Relaxed structures from a DFT study of an N vacancy near the interface of Si3N4 on Si(001)

They can include metastable forms and reference structures, such as a clean host or a free molecule. Learned potentials proposed many of the starting structures, and made any amorphous part.

A periodic cell (H18N71Si163, charge +1), relaxed in r2SCAN:
252
Lattice="11.5491 0 0 0 11.5491 0 0.5542 0.4135 28.1478" pbc="T T T"
Si 6.57 8.992 0.032
N 6.818 3.551 0.055
N 11.371 5.02 0.069
N 6.541 10.68 0.086
H 0.095 5.976 0.262
N 4.004 3.94 0.479
N 4.154 0.234 0.556
Si 9.719 0.451 0.789
Si 9.711 8.471 0.943
Si 9.91 4.552 0.99
Si 2.443 3.463 1.152
Si 5.603 3.815 1.245
Si 2.546 11.518 1.226
Si 2.815 7.734 1.321
Si 5.643 11.441 1.401
Si 5.216 7.856 1.534
Si 9.961 2.361 2.218
Si 2.112 5.676 2.344
Si 9.756 6.396 2.369
Si 5.871 5.83 2.516
Si 9.634 10.199 2.471
Si 5.977 1.929 2.591
Si 2.167 9.642 2.573
Si 2.252 1.799 2.703
Si 5.722 9.699 2.917
Si 8.03 2.162 3.728
Si 0.173 6.066 3.7
Si 0.192 2.146 3.793
Si 7.866 6.052 3.773
Si 0.101 9.886 3.763
Si 3.953 5.782 3.891
Si 7.829 9.851 3.947
Si 4.129 1.93 4.06
Si 3.846 9.741 4.214
Si 0.179 4.112 5.108
Si 7.928 4.08 5.119
Si 0.165 7.932 5.144
Si 0.161 0.222 5.198
Si 7.893 0.269 5.227
Si 7.852 7.89 5.241
Si 4.043 3.932 5.301
Si 3.948 7.708 5.319
Si 4.002 0.121 5.498
Si 9.829 4.06 6.52
Si 9.808 0.178 6.606
Si 2.061 4.033 6.565
Si 6.018 4.029 6.562
Si 5.931 7.839 6.601
Si 2.021 7.851 6.615
Si 9.809 7.861 6.555
Si 2.01 0.2 6.694
Si 6.012 0.184 6.687
Si 9.816 2.15 7.921
Si 9.818 5.95 7.939
Si 5.978 2.145 7.985
Si 2.042 2.153 7.989
Si 2.058 5.934 7.961
Si 5.971 5.931 7.959
Si 2.07 9.766 7.982
Si 5.974 9.754 7.979
Si 9.809 9.767 7.957
Si 7.913 2.147 9.32
Si 4.01 2.152 9.303
Si 7.892 5.944 9.313
Si 11.718 5.931 9.341
Si 4.014 5.955 9.287
Si 7.888 9.734 9.344
Si 4.023 9.772 9.313
Si 11.692 2.148 9.354
Si 11.721 9.741 9.358
Si 4.023 0.181 10.606
Si 7.9 0.178 10.606
Si 11.726 0.171 10.631
Si 4.006 4.072 10.687
Si 7.888 4.063 10.718
Si 11.725 4.059 10.748
Si 4.024 7.841 10.704
Si 7.881 7.812 10.743
Si 11.737 7.813 10.755
Si 5.962 0.213 11.928
Si 2.11 0.196 11.971
Si 5.924 4.081 12.049
Si 9.809 11.662 11.969
Si 2.12 4.082 12.106
Si 9.805 4.068 12.095
Si 2.132 7.825 12.131
Si 5.929 7.821 12.104
Si 9.806 7.775 12.113
Si 5.9 2.118 13.315
Si 9.822 2.051 13.263
Si 2.088 9.844 13.347
Si 5.993 9.859 13.284
Si 2.162 2.102 13.357
Si 9.81 9.748 13.358
Si 2.147 5.929 13.62
Si 5.897 5.908 13.568
Si 9.816 5.911 13.602
Si 7.875 2.014 14.528
Si 11.742 2.027 14.591
Si 4.069 10.006 14.585
Si 7.881 9.729 14.685
Si 11.715 9.755 14.726
Si 4.048 2.162 14.793
Si 7.829 5.852 14.931
Si 11.767 5.924 15.013
Si 4.045 5.913 15.122
Si 7.876 11.713 15.924
Si 4.126 8.204 15.987
Si 11.685 11.717 15.997
Si 4.05 0.259 16.15
Si 7.92 3.742 16.071
Si 11.745 3.784 16.114
Si 7.79 7.866 16.17
Si 11.816 7.97 16.294
Si 4.048 3.77 16.565
Si 9.732 0.687 17.241
H 9.6 9.806 17.203
Si 9.825 3.134 17.299
Si 9.719 8.321 17.4
Si 2.354 8.651 17.404
Si 2.016 11.747 17.397
Si 6.077 11.682 17.412
Si 5.918 8.519 17.47
Si 6.258 3.178 17.636
Si 1.864 3.266 17.713
N 6.095 10.115 18.199
N 2.076 10.211 18.272
N 6.379 1.526 18.499
N 1.675 1.602 18.477
N 2.797 7.41 18.562
N 5.681 7.365 18.76
N 1.39 4.48 18.929
H 6.442 6.699 18.86
H 11.616 7.129 18.912
H 6.845 10.088 18.902
N 9.833 3.887 18.957
N 6.723 4.281 18.962
N 4.046 5.076 19.434
Si 4.205 6.812 19.401
Si 9.944 11.229 19.361
N 11.09 9.917 19.53
Si 1.376 7.295 19.555
Si 11.4 4.187 19.742
Si 8.292 4.03 19.793
Si 9.715 8.809 19.763
Si 1.225 10.106 19.812
Si 0.84 1.319 20.034
Si 5.361 4.219 20.065
N 8.654 10.337 20.095
N 10.691 0.924 20.22
H 10.13 1.767 20.217
Si 6.427 1.667 20.255
Si 2.497 4.846 20.264
N 1.665 8.696 20.561
N 5.074 2.679 20.69
N 0.603 2.869 20.653
N 1.828 6.3 20.818
N 1.596 11.491 20.818
N 7.705 2.734 20.865
H 6.177 8.735 20.94
H 4.011 10.245 20.855
N 8.342 5.179 21.095
N 11.14 5.041 21.216
N 4.232 7.073 21.211
N 5.967 0.539 21.5
H 6.363 5.898 21.453
Si 2.643 7.691 21.531
Si 8.341 9.424 21.549
N 5.877 5.016 21.655
N 6.627 9.245 21.697
N 3.111 4.304 21.82
N 3.985 10.345 21.872
Si 11.432 3.474 22.039
Si 7.397 4.024 22.054
Si 9.712 5.255 22.104
Si 4.865 1.751 22.15
Si 4.267 5.611 22.235
Si 2.649 11.415 22.236
Si 5.686 10.558 22.29
N 3.182 1.511 22.375
H 11.604 8.754 22.433
N 9.859 3.477 22.577
H 11.084 11.548 22.766
Si 2.543 3.03 22.873
N 11.301 7.949 22.972
N 2.432 8.033 23.113
N 0.877 2.912 23.236
N 8.993 9.585 23.179
N 9.368 6.306 23.49
N 8.246 1.046 23.735
N 7.751 3.925 23.746
N 5.455 2.064 23.782
Si 9.014 2.617 23.793
Si 9.819 8.068 23.758
N 2.099 10.799 23.807
N 10.923 11.567 23.772
N 4.239 5.9 23.912
Si 1.087 7.395 23.885
N 6.073 10.838 23.982
N 1.346 5.746 24.06
Si 9.255 11.169 24.131
H 4.484 7.952 24.182
Si 2.664 9.204 24.323
Si 6.62 0.909 24.394
N 3.109 3.513 24.382
H 0.596 5.247 24.541
Si 8.34 5.382 24.582
Si 2.814 5.177 24.744
N 4.319 8.825 24.67
Si 11.907 2.699 24.842
Si 0.81 11.527 24.766
N 7.014 6.39 24.901
N 10.176 2.524 25.027
Si 4.493 2.803 25.084
Si 5.49 5.663 25.061
N 1.378 8.391 25.292
Si 5.564 9.789 25.275
N 1.26 1.474 25.544
N 10.07 8.41 25.493
N 5.248 4.153 25.816
N 8.794 10.884 25.788
N 11.899 4.059 25.884
N 6.586 1.04 26.142
N 9.053 4.864 26.057
N 11.885 10.689 26.122
Si 11.645 9.013 26.234
N 3.923 1.732 26.301
Si 10.252 3.698 26.25
N 6.971 8.881 26.268
Si 8.81 9.265 26.3
N 2.789 5.324 26.474
Si 6.737 7.128 26.483
N 4.737 10.6 26.489
N 5.169 6.531 26.595
Si 2.298 1.71 26.934
Si 8.007 0.425 27.001
Si 5.048 0.644 26.985
H 4.051 10.054 26.995
Si 1.381 4.555 27.144
Si 4.415 5.064 27.091
H 10.237 3.253 27.638
Si 8.551 5.096 27.73
N 7.782 6.614 27.701
Si 12 11.057 27.805
N 9.053 1.333 27.88
N 2.037 3.173 27.927
H 2.987 8.335 28.037
N 8.848 9.048 28.016
N 11.602 9.224 28
N 2.041 11.867 27.977
H 7.708 2.998 28.136
H 8.389 7.34 28.069

A periodic cell (H18N71Si163, charge +1), relaxed in r2SCAN:
252
Lattice="11.5491 0 0 0 11.5491 0 0.5542 0.4135 28.1478" pbc="T T T"
N 6.772 3.507 0.018
N 11.313 5.012 0.049
Si 6.534 8.93 0.082
H 0.026 5.973 0.232
N 6.531 10.617 0.158
N 3.962 3.931 0.473
N 4.121 0.21 0.593
Si 9.674 0.453 0.822
Si 9.87 4.53 0.99
Si 9.697 8.44 1.01
Si 2.404 3.466 1.16
Si 5.571 3.788 1.221
Si 2.784 7.731 1.345
Si 2.518 11.516 1.271
Si 5.611 11.405 1.436
Si 5.176 7.826 1.576
Si 9.943 2.359 2.237
Si 2.086 5.673 2.357
Si 9.746 6.367 2.39
Si 5.851 5.796 2.519
Si 9.606 10.198 2.501
Si 5.958 1.915 2.588
Si 2.141 9.638 2.604
Si 2.236 1.81 2.722
Si 5.692 9.674 2.955
Si 8.009 2.166 3.73
Si 0.16 6.06 3.721
Si 0.179 2.152 3.81
Si 7.847 6.048 3.778
Si 0.08 9.892 3.788
Si 3.936 5.772 3.899
Si 7.805 9.853 3.969
Si 4.12 1.938 4.068
Si 3.818 9.738 4.245
Si 0.18 4.116 5.128
Si 7.925 4.083 5.12
Si 0.159 0.232 5.215
Si 7.886 0.279 5.234
Si 0.16 7.933 5.158
Si 7.847 7.889 5.245
Si 4.037 3.934 5.314
Si 3.94 7.702 5.332
Si 3.995 0.132 5.508
Si 9.825 4.07 6.522
Si 9.803 0.193 6.611
Si 2.063 4.044 6.583
Si 6.022 4.045 6.557
Si 2.02 7.855 6.632
Si 5.93 7.852 6.6
Si 9.805 7.871 6.56
Si 2.012 0.218 6.711
Si 6.01 0.202 6.689
Si 9.822 2.167 7.922
Si 5.989 5.946 7.949
Si 9.828 5.962 7.937
Si 2.054 2.172 8.009
Si 5.993 2.167 7.977
Si 2.076 5.944 7.983
Si 2.082 9.781 7.99
Si 5.986 9.772 7.973
Si 9.814 9.782 7.956
Si 4.041 2.188 9.302
Si 7.923 2.17 9.316
Si 4.054 5.976 9.291
Si 7.905 5.968 9.302
Si 11.724 5.952 9.344
Si 4.045 9.797 9.311
Si 7.899 9.758 9.342
Si 11.695 2.174 9.36
Si 11.727 9.766 9.356
Si 4.062 0.217 10.589
Si 7.915 0.206 10.601
Si 11.733 0.197 10.63
Si 4.072 4.101 10.698
Si 7.915 4.093 10.702
Si 7.902 7.833 10.731
Si 11.751 7.84 10.747
Si 4.075 7.867 10.7
Si 11.742 4.087 10.752
Si 5.989 0.24 11.933
Si 2.145 0.251 11.926
Si 9.816 11.701 11.972
Si 2.166 4.131 12.069
Si 5.999 4.108 12.08
Si 9.813 4.106 12.09
Si 9.818 7.81 12.104
Si 2.169 7.853 12.087
Si 5.979 7.854 12.119
Si 5.983 2.131 13.338
Si 9.839 2.098 13.264
Si 2.22 2.16 13.307
Si 2.152 9.887 13.259
Si 6.053 9.896 13.301
Si 9.8 9.783 13.351
Si 5.967 5.949 13.596
Si 2.193 5.971 13.582
Si 9.833 5.951 13.593
Si 11.799 2.143 14.524
Si 4.101 10.012 14.544
Si 7.945 2.01 14.611
Si 11.778 9.807 14.587
Si 4.096 2.222 14.753
Si 7.913 9.799 14.762
Si 11.804 5.963 14.949
Si 7.893 5.936 14.998
Si 4.079 5.941 15.095
Si 11.838 0.231 15.815
Si 4.189 0.293 16.043
Si 4.165 8.213 15.963
Si 7.899 3.785 16.085
Si 11.781 3.863 16.104
Si 11.84 8.034 16.13
Si 8.066 11.746 16.108
Si 7.833 7.962 16.294
Si 4.036 3.827 16.538
H 9.838 10.03 16.568
Si 9.868 8.696 17.249
Si 2.157 11.754 17.201
Si 10.107 0.774 17.297
Si 9.843 3.237 17.267
Si 2.315 8.605 17.276
Si 6.135 11.747 17.423
Si 5.877 8.585 17.527
Si 6.179 3.277 17.637
Si 1.889 3.262 17.707
N 2.137 10.235 18.051
N 6.058 10.189 18.231
N 1.728 1.552 18.31
N 6.289 1.625 18.465
N 2.483 7.326 18.488
H 11.397 6.624 18.648
H 6.122 6.652 18.781
N 5.483 7.448 18.793
N 9.747 4.073 18.854
N 6.581 4.442 18.935
H 6.669 10.129 19.049
N 10.721 11.602 18.976
N 1.308 4.279 19.06
Si 0.932 7.42 19.259
N 3.88 5.144 19.422
Si 3.977 6.914 19.411
Si 10.329 9.69 19.353
H 10.043 0.4 19.669
Si 0.738 1.02 19.66
Si 11.275 3.927 19.7
Si 8.169 4.169 19.661
N 11.896 8.996 19.698
Si 1.784 10.008 19.739
Si 6.407 1.77 20.223
Si 5.276 4.348 20.155
Si 2.337 4.961 20.265
N 11.536 2.336 20.378
N 2.975 9.079 20.368
N 7.781 2.744 20.593
N 9.221 9.825 20.55
N 5.044 2.748 20.678
N 1.555 11.444 20.719
N 1.349 6.642 20.81
H 6.121 8.847 20.938
N 8.412 5.119 21.101
N 3.975 6.944 21.217
N 11.319 4.623 21.3
H 3.829 9.922 21.273
N 6.034 0.654 21.522
Si 2.652 7.91 21.457
H 6.281 5.878 21.633
Si 11.278 6.327 21.565
N 5.697 5.049 21.692
Si 8.968 6.634 21.725
Si 8.324 9.066 21.712
N 6.604 9.345 21.683
N 2.862 4.42 21.819
Si 11.195 2.999 21.924
Si 8.306 3.627 21.994
Si 4.874 1.822 22.146
N 4.032 10.553 22.117
Si 4.163 5.589 22.243
Si 2.637 11.529 22.236
N 3.155 1.612 22.291
Si 5.723 10.675 22.325
N 9.67 2.641 22.389
H 11.497 8.626 22.486
Si 2.429 3.057 22.811
H 10.969 11.357 22.854
N 11.274 7.773 23.008
N 2.297 8.218 23.031
N 0.773 2.748 23.134
N 8.894 9.418 23.391
N 9.2 6.413 23.517
N 7.96 3.805 23.698
N 5.375 2.01 23.84
N 2.005 10.917 23.802
N 8.168 0.912 23.937
Si 9.024 2.38 23.927
N 4.124 5.923 23.924
N 10.811 11.443 23.855
N 1.309 5.791 24.036
Si 1.158 7.456 23.983
Si 9.757 8.018 23.965
N 6.093 10.812 24.05
H 4.389 7.956 24.192
Si 9.149 11.029 24.246
N 2.991 3.494 24.348
Si 2.664 9.358 24.258
Si 6.54 0.876 24.505
H 0.54 5.32 24.529
Si 8.311 5.286 24.533
N 4.259 8.834 24.683
Si 11.931 2.701 24.806
Si 2.759 5.16 24.751
Si 0.718 11.54 24.816
N 6.957 6.258 24.913
Si 5.403 5.631 25.037
N 10.229 2.495 25.061
Si 4.382 2.764 25.078
N 1.397 8.483 25.309
Si 5.536 9.76 25.296
N 1.21 1.478 25.585
N 10.127 8.355 25.632
N 5.128 4.126 25.79
N 11.909 4.093 25.816
N 8.779 10.804 25.925
N 9.056 4.843 26.041
N 6.529 1.014 26.242
Si 10.278 3.706 26.238
N 11.865 10.702 26.196
N 3.854 1.708 26.329
N 6.951 8.807 26.308
Si 11.668 9.03 26.323
Si 8.797 9.187 26.404
N 2.729 5.332 26.475
Si 6.699 7.052 26.471
N 4.712 10.566 26.527
N 5.11 6.511 26.582
Si 4.983 0.622 27.024
Si 2.24 1.702 26.974
H 4.016 10.011 27.008
Si 1.339 4.553 27.137
Si 4.358 5.055 27.085
Si 7.963 11.926 27.076
H 10.322 3.25 27.626
Si 8.518 5.046 27.709
N 7.733 6.549 27.7
N 9 1.336 27.919
N 1.982 3.179 27.939
Si 11.965 11.071 27.876
N 1.998 11.877 28.035
H 7.665 2.952 28.12
H 8.315 7.279 28.103
H 2.967 8.339 28.06
N 8.815 8.957 28.105
N 11.597 9.229 28.078

A periodic cell (H18N71Si163, net moment 1 μB), relaxed in r2SCAN:
252
Lattice="11.5491 0 0 0 11.5491 0 0.5542 0.4135 28.1478" pbc="T T T"
N 6.865 3.533 0.011
Si 6.547 8.944 0.044
N 11.397 5.032 0.074
N 6.543 10.632 0.133
H 0.098 5.998 0.247
N 4.035 3.947 0.457
N 4.144 0.222 0.588
Si 9.698 0.456 0.803
Si 9.918 4.561 0.962
Si 9.699 8.459 0.981
Si 2.478 3.468 1.142
Si 5.644 3.803 1.198
Si 2.807 7.728 1.339
Si 2.537 11.52 1.255
Si 5.636 11.412 1.422
Si 5.203 7.832 1.553
Si 9.964 2.372 2.213
Si 2.119 5.665 2.35
Si 9.761 6.381 2.377
Si 5.882 5.805 2.509
Si 9.62 10.204 2.49
Si 5.99 1.923 2.571
Si 2.156 9.639 2.592
Si 2.264 1.816 2.709
Si 5.71 9.676 2.939
Si 8.032 2.166 3.725
Si 0.177 6.055 3.708
Si 0.196 2.155 3.791
Si 7.868 6.047 3.778
Si 0.089 9.886 3.777
Si 3.963 5.771 3.892
Si 7.818 9.851 3.963
Si 4.145 1.937 4.056
Si 3.835 9.736 4.232
Si 0.179 4.11 5.121
Si 7.924 4.078 5.126
Si 0.161 7.927 5.149
Si 0.161 0.231 5.201
Si 7.889 0.277 5.233
Si 7.85 7.887 5.246
Si 4.044 3.929 5.31
Si 3.947 7.7 5.326
Si 4.003 0.129 5.499
Si 9.824 4.061 6.527
Si 9.805 0.188 6.61
Si 2.062 4.033 6.575
Si 6.016 4.032 6.573
Si 2.017 7.85 6.62
Si 5.93 7.843 6.605
Si 9.805 7.861 6.563
Si 2.011 0.211 6.697
Si 6.009 0.195 6.695
Si 9.809 2.156 7.933
Si 9.81 5.951 7.947
Si 2.041 2.158 8.005
Si 5.971 2.151 8.001
Si 2.053 5.937 7.968
Si 5.968 5.938 7.965
Si 2.067 9.773 7.98
Si 5.974 9.761 7.98
Si 9.806 9.774 7.958
Si 4.007 2.161 9.329
Si 7.906 2.155 9.336
Si 11.71 5.936 9.347
Si 4.011 5.97 9.29
Si 7.884 5.95 9.321
Si 7.886 9.745 9.349
Si 4.022 9.783 9.31
Si 11.687 2.159 9.366
Si 11.717 9.751 9.358
Si 4.022 0.178 10.622
Si 7.894 0.186 10.62
Si 11.72 0.179 10.637
Si 4.002 4.098 10.698
Si 7.872 4.075 10.733
Si 7.879 7.822 10.745
Si 4.022 7.859 10.704
Si 11.714 4.072 10.76
Si 11.73 7.823 10.753
Si 2.101 0.198 11.98
Si 5.96 0.215 11.951
Si 9.806 11.68 11.979
Si 2.114 4.113 12.111
Si 5.911 4.101 12.073
Si 9.79 4.086 12.105
Si 2.125 7.841 12.123
Si 5.928 7.836 12.104
Si 9.802 7.788 12.117
Si 2.175 2.123 13.335
Si 5.876 2.128 13.327
Si 9.809 2.071 13.273
Si 6.005 9.854 13.31
Si 2.067 9.841 13.362
Si 9.806 9.762 13.362
Si 5.891 5.945 13.585
Si 9.8 5.931 13.615
Si 2.134 5.968 13.628
Si 7.855 2.034 14.535
Si 11.76 2.07 14.556
Si 4.06 9.996 14.575
Si 7.905 9.738 14.72
Si 4.024 2.163 14.815
Si 11.687 9.753 14.754
Si 7.818 5.904 14.959
Si 11.751 5.97 15.025
Si 4.028 5.946 15.13
Si 7.857 11.729 15.931
Si 11.693 11.756 15.943
Si 4.088 8.232 16.016
Si 7.879 3.78 16.058
Si 11.801 3.824 16.083
Si 4.034 11.772 16.142
Si 7.819 7.907 16.248
Si 11.717 7.989 16.372
Si 4.051 3.811 16.559
Si 9.763 0.835 17.08
Si 9.847 3.234 17.194
Si 2.271 8.642 17.416
Si 1.99 11.718 17.376
Si 6.051 11.699 17.42
Si 5.899 8.542 17.485
Si 6.216 3.219 17.645
Si 1.916 3.292 17.71
Si 9.655 8.278 17.693
H 9.528 9.784 17.724
N 6.023 10.139 18.219
N 1.835 10.199 18.294
N 1.789 1.612 18.418
N 6.306 1.556 18.463
N 2.813 7.394 18.534
N 5.685 7.376 18.747
N 9.873 3.954 18.842
H 6.442 6.706 18.838
N 6.709 4.357 18.922
H 11.681 7.119 18.875
N 1.419 4.424 18.988
H 6.495 10.084 19.124
Si 4.225 6.825 19.414
N 10.78 0.755 19.507
N 4.081 5.094 19.454
Si 1.423 7.268 19.549
H 10.181 1.572 19.615
Si 8.289 4.064 19.64
Si 11.402 4.125 19.751
Si 0.885 1.274 19.881
Si 1.114 10.041 19.907
N 10.932 9.619 20.068
Si 9.943 10.984 20.095
Si 6.463 1.667 20.233
Si 5.449 4.3 20.18
Si 9.775 8.156 20.217
Si 2.546 4.856 20.277
N 1.745 8.674 20.539
N 0.459 2.716 20.594
N 7.843 2.65 20.588
N 5.143 2.714 20.685
N 1.801 6.282 20.838
N 1.488 11.482 20.835
H 3.931 10.154 20.9
N 8.539 11.033 20.874
N 8.521 5.05 21.045
N 4.212 7.147 21.211
N 11.089 4.873 21.293
N 5.947 0.582 21.516
H 6.053 8.437 21.508
H 6.589 5.782 21.629
Si 9.841 6.065 21.611
Si 2.627 7.675 21.557
N 6.54 9.323 21.614
Si 8.256 9.524 21.607
N 5.854 5.086 21.672
N 3.14 4.329 21.825
N 3.931 10.388 21.892
Si 11.266 3.279 22.007
Si 8.369 3.575 21.956
Si 4.878 1.819 22.14
Si 4.341 5.661 22.216
Si 2.615 11.465 22.238
N 3.164 1.557 22.333
Si 5.631 10.611 22.276
N 9.781 2.638 22.358
H 11.6 8.888 22.59
Si 2.514 3.076 22.843
H 11.007 11.534 22.838
N 11.286 8.019 23.012
N 2.405 8.06 23.126
N 0.837 2.941 23.201
N 9.352 6.413 23.344
N 8.893 9.516 23.299
N 8.045 3.815 23.657
N 5.42 2.048 23.814
Si 9.788 8.09 23.817
N 2.064 10.827 23.811
N 10.865 11.494 23.843
N 8.191 0.934 23.905
Si 9.096 2.382 23.896
N 4.231 5.921 23.91
Si 1.075 7.421 23.914
N 5.985 10.837 24.005
N 1.345 5.776 24.055
Si 9.193 11.066 24.206
H 4.406 7.893 24.298
Si 2.648 9.234 24.324
N 3.059 3.515 24.388
Si 8.424 5.335 24.422
Si 6.553 0.882 24.453
H 0.587 5.245 24.473
Si 2.817 5.199 24.729
N 4.278 8.811 24.713
Si 11.989 2.72 24.836
N 7.061 6.296 24.846
Si 0.779 11.525 24.797
Si 5.516 5.616 25.007
N 10.28 2.508 25.054
Si 4.452 2.788 25.078
N 1.371 8.415 25.314
Si 5.53 9.774 25.293
N 1.278 1.465 25.556
N 10.083 8.382 25.556
N 5.241 4.125 25.791
N 11.955 4.075 25.881
N 8.804 10.835 25.888
N 9.125 4.898 25.974
N 6.553 1 26.201
Si 10.308 3.728 26.221
N 11.886 10.691 26.167
N 3.91 1.723 26.324
N 6.971 8.839 26.279
Si 11.642 9.015 26.272
Si 6.779 7.074 26.414
Si 8.809 9.217 26.36
N 2.812 5.344 26.47
N 5.207 6.509 26.541
N 4.729 10.569 26.543
Si 5.019 0.626 27.015
Si 2.293 1.708 26.955
H 4.027 10.021 27.023
Si 7.985 11.937 27.043
Si 1.416 4.575 27.145
Si 4.441 5.066 27.058
H 10.245 3.259 27.603
Si 8.588 5.084 27.65
N 7.792 6.58 27.663
Si 11.987 11.061 27.841
N 9.015 1.333 27.914
N 2.054 3.186 27.936
N 11.59 9.227 28.042
N 2.023 11.88 28.015
H 7.763 2.978 28.117
H 8.378 7.31 28.06
H 2.979 8.325 28.056
N 8.828 8.991 28.072
